Relaxed surfaces of MoTc2B2 (C2/m)

Miller indices refer to the conventional cell with roughly a = 10.4 Å, b = 3.0 Å, c = 7.3 Å, beta = 107.0°. A slab's termination, or an adsorbate's site, needn't be the most stable one. Unless it was free, the lattice is the bulk crystal's, which may come from another functional.

A (001) slab (8 B, 4 Mo and 8 Tc atoms), relaxed in PBEsol:
20
Lattice="3.0315 0 0 -1.5157 5.1627 0 0 0 26.6024" pbc="T T F"
Tc 1.516 4.906 7.458
Tc 1.516 2.001 7.675
B 0 3.463 8.008
B 0 5.076 8.934
Mo 0 1.409 9.743
Mo 1.516 3.67 9.931
B 0 5.152 10.811
B 1.516 1.756 11.51
Tc 0 3.186 12.139
Tc 0 0.372 12.434
Tc 1.516 2.005 14.168
Tc 0 4.354 14.463
B 0 0.621 15.092
B 0 2.388 15.791
Mo 1.516 3.87 16.671
Mo 1.516 0.968 16.859
B 0 2.464 17.668
B 0 4.077 18.595
Tc 0 0.376 18.927
Tc 1.515 2.634 19.145
